Relaxed surfaces of ZnTeGa2As3In (Pmn21)

Miller indices refer to the conventional cell with roughly a = 4.1 Å, b = 16.7 Å, c = 5.8 Å. A slab's termination, or an adsorbate's site, needn't be the most stable one. Unless it was free, the lattice is the bulk crystal's, which may come from another functional.

A (010) slab (12 As, 8 Ga, 4 In, 4 Te and 4 Zn atoms), relaxed in r2SCAN+rVV10 with the first 16 atoms held:
32
Lattice="4.1236 0 0 0 5.8608 0 0 0 45.5054" pbc="T T F"
In 2.062 2.911 15.522
As 0 1.323 15.579
Ga 0 0 17.634
As 2.062 4.484 17.637
Ga 2.062 2.869 19.47
As 0 1.515 19.56
Zn 0 0.115 21.525
Te 2.062 4.365 21.68
Te 0 1.434 23.825
Zn 2.062 3.045 23.981
As 2.062 4.445 25.945
Ga 0 5.799 26.035
As 0 1.554 27.868
Ga 2.062 2.931 27.871
As 2.062 4.253 29.926
In 0 5.842 29.983
Te 0 1.315 6.983
Zn 2.062 2.672 7.738
As 2.062 4.471 9.3
Ga 0 5.839 9.295
As 0 1.557 11.186
Ga 2.062 2.949 11.235
As 2.062 4.265 13.283
In 0 5.857 13.311
As 0 1.335 32.222
In 2.062 2.927 32.194
Ga 0 0.019 34.271
As 2.062 4.488 34.319
As 0 1.541 36.206
Ga 2.062 2.908 36.21
Zn 0 5.602 37.767
Te 2.062 4.245 38.522
